Relaxed structures: P4/mmm SrNb4O6(001) on Fd-3m C(100)

2 cells of SrNb4O6(001) on 5 of C(100), with [1-10] along [01-3]; the film is strained by −4.4% and −4.4% in the plane and +2.6% along its normal. The learned potential PET-MAD placed the film on the substrate, for up to three pairs of terminations. DFT then relaxed up to 6 Å on each side of the interface, with the rest of the substrate held and the rest of the film rigid, and the same atoms of each slab alone.

The strained slab of P4/mmm SrNb4O6(001) alone (16 Nb, 24 O and 4 Sr atoms), relaxed in r2SCAN+rVV10:
44
Lattice="2.5165 5.0329 0 -5.0329 2.5165 0 0 0 28" pbc="T T F"
O -1.703 1.924 6.701
O -4.219 3.183 6.701
O -0.445 4.441 6.701
O -2.961 5.699 6.701
Nb -2.332 3.812 6.768
Nb 1.443 5.07 6.768
Nb -1.702 1.923 8.784
Nb -4.219 3.183 8.784
Nb -0.445 4.441 8.784
Nb -2.961 5.698 8.784
O 0.184 2.554 9.043
O -1.074 6.328 9.043
O -1.704 1.926 11.008
O -4.22 3.184 11.008
Nb -2.333 3.813 11.02
O -0.446 4.442 11.008
Nb 1.442 5.071 11.02
O -2.962 5.7 11.008
O 0.183 2.556 13.071
O -1.075 6.331 13.071
Nb -1.703 1.923 13.17
Nb -4.22 3.186 13.172
Nb -0.445 4.444 13.172
Nb -2.961 5.698 13.17
Nb -2.332 3.813 15.185
Nb 1.443 5.071 15.185
O -1.706 1.925 15.337
O -4.22 3.186 15.336
O -0.445 4.444 15.336
O -2.964 5.699 15.337
Sr 0.187 2.558 17.157
Sr -1.071 6.332 17.157
O -2.339 3.809 17.342
O 1.436 5.068 17.342
O -1.706 1.927 19.34
O -4.223 3.189 19.342
Nb -2.333 3.816 19.326
O -0.448 4.448 19.342
Nb 1.442 5.075 19.326
O -2.964 5.702 19.34
Sr 0.187 2.567 21.117
Sr -1.071 6.342 21.117
O -2.339 3.798 21.337
O 1.435 5.057 21.337

The interface (80 C, 10 H, 16 Nb, 24 O and 4 Sr atoms), relaxed in r2SCAN+rVV10:
134
Lattice="2.5165 5.0329 0 -5.0329 2.5165 0 0 0 44.8" pbc="T T F"
H -0.246 1.26 6.641
H -2.762 3.776 6.641
H -0.246 3.776 6.641
H -2.762 6.292 6.641
H -0.246 6.293 6.641
H -1.362 1.256 7.406
H -3.878 3.772 7.406
H -1.362 3.772 7.406
H 1.154 3.772 7.406
H -1.362 6.288 7.406
C -2.368 1.259 7.658
C 0.148 1.259 7.658
C -2.368 3.776 7.658
C 0.148 3.776 7.658
C -2.368 6.292 7.658
C -2.522 2.517 8.493
C -0.005 2.517 8.493
C -2.522 5.034 8.493
C -0.005 5.033 8.493
C 2.511 5.034 8.493
C -3.776 2.517 9.392
C -1.26 2.517 9.392
C 1.256 2.517 9.392
C -1.26 5.033 9.392
C 1.256 5.033 9.392
C -1.258 1.258 10.275
C -3.774 3.774 10.275
C -1.258 3.775 10.275
C 1.259 3.775 10.275
C -1.258 6.291 10.275
C -2.517 1.258 11.163
C 0 1.258 11.163
C -2.517 3.774 11.163
C 0 3.774 11.163
C -2.517 6.291 11.163
C 0 0 12.049
C -2.517 2.517 12.049
C 0 2.517 12.049
C -2.517 5.033 12.049
C 0 5.033 12.049
C -3.775 2.517 12.939
C -1.258 2.517 12.939
C 1.258 2.517 12.939
C -1.258 5.033 12.939
C 1.258 5.033 12.939
C -1.258 1.258 13.829
C -3.775 3.775 13.829
C -1.258 3.775 13.829
C 1.258 3.775 13.829
C -1.258 6.291 13.829
C -2.516 1.258 14.718
C 0 1.258 14.718
C -2.517 3.775 14.718
C 0 3.775 14.718
C -2.517 6.291 14.718
C 0 0 15.608
C -2.517 2.517 15.608
C 0 2.517 15.608
C -2.517 5.033 15.608
C 0 5.033 15.608
C -3.775 2.517 16.498
C -1.258 2.517 16.498
C 1.258 2.517 16.498
C -1.258 5.033 16.498
C 1.258 5.033 16.498
C -1.254 1.256 17.377
C -3.775 3.774 17.393
C -1.263 3.777 17.374
C 1.264 3.764 17.394
C -1.262 6.302 17.394
C -2.512 1.286 18.247
C -0.009 3.748 18.241
C 0.002 1.218 18.288
C -2.515 3.813 18.287
C -2.513 6.288 18.336
C -0.005 5.033 19.043
C -0.024 2.433 19.138
C -2.506 2.602 19.147
C 2.504 5.009 19.254
C -2.497 5.052 19.255
C -1.261 2.505 20.061
C 1.225 2.47 20.148
C -1.158 5.045 20.071
C 1.167 5.019 20.064
C -3.719 2.563 20.158
C 0.669 3.75 20.714
C -1.759 1.255 20.785
C -0.752 3.756 20.794
C -0.699 6.307 20.812
C -3.814 3.786 21.021
Sr -1.585 4.953 23.199
Sr -0.209 1.174 23.314
O -2.748 2.188 23.638
O 1.363 3.839 23.599
O -0.865 3.348 25.373
O -3.582 4.213 25.443
Nb -2.681 2.402 25.473
Nb 1.114 3.699 25.47
O 0.77 5.652 25.688
O -1.941 6.558 25.742
O -2.575 2.512 27.523
O 1.049 3.576 27.506
Sr -0.093 1.147 27.558
Sr -1.366 4.885 27.554
O -0.745 3.032 29.49
O -3.259 4.288 29.489
O 0.515 5.546 29.489
O -2.004 6.807 29.49
Nb -2.632 2.4 29.646
Nb 1.143 3.658 29.646
Nb -0.745 3.031 31.656
Nb -3.261 4.285 31.657
Nb 0.514 5.544 31.657
Nb -2.003 6.806 31.656
O -0.117 1.143 31.755
O -1.375 4.918 31.755
Nb -2.632 2.401 33.83
O -0.744 3.03 33.83
Nb 1.142 3.659 33.83
O -3.261 4.288 33.831
O 0.514 5.547 33.831
O -2.002 6.804 33.83
O -0.115 1.141 35.802
O -1.373 4.916 35.802
Nb -0.744 3.029 36.078
Nb -3.258 4.281 36.079
Nb 0.517 5.539 36.079
Nb -2.002 6.804 36.078
Nb -2.631 2.405 38.043
Nb 1.144 3.663 38.043
O -0.745 3.033 38.161
O -3.261 4.29 38.167
O 0.514 5.548 38.167
O -2.003 6.807 38.161

The strained slab of P4/mmm SrNb4O6(001) alone (16 Nb, 24 O and 4 Sr atoms), relaxed in r2SCAN+rVV10:
44
Lattice="2.5165 5.0329 0 -5.0329 2.5165 0 0 0 28" pbc="T T F"
Sr -0.254 1.068 6.741
O -2.685 2.163 6.705
O 1.241 3.724 6.705
Sr -1.457 4.954 6.741
O -0.885 3.303 8.577
O -3.623 4.117 8.577
Nb -2.671 2.344 8.671
Nb 1.105 3.605 8.671
O 0.82 5.597 8.759
O -1.92 6.41 8.758
O -2.627 2.402 10.645
O 1.085 3.534 10.645
Sr -0.125 1.078 10.839
Sr -1.387 4.845 10.839
O -0.761 2.965 12.655
O -3.275 4.221 12.654
O 0.5 5.479 12.654
O -2.019 6.74 12.655
Nb -2.647 2.333 12.81
Nb 1.127 3.592 12.81
Nb -0.76 2.965 14.82
Nb -3.277 4.219 14.821
Nb 0.498 5.477 14.821
Nb -2.019 6.74 14.82
O -0.133 1.077 14.92
O -1.391 4.851 14.92
Nb -2.648 2.334 16.995
O -0.76 2.963 16.995
Nb 1.127 3.592 16.995
O -3.276 4.222 16.995
O 0.498 5.48 16.995
O -2.018 6.738 16.995
O -0.131 1.075 18.967
O -1.389 4.849 18.967
Nb -0.759 2.963 19.242
Nb -3.274 4.214 19.243
Nb 0.501 5.473 19.243
Nb -2.018 6.737 19.242
Nb -2.646 2.338 21.208
Nb 1.129 3.597 21.208
O -0.761 2.966 21.325
O -3.277 4.224 21.332
O 0.498 5.482 21.332
O -2.019 6.741 21.325
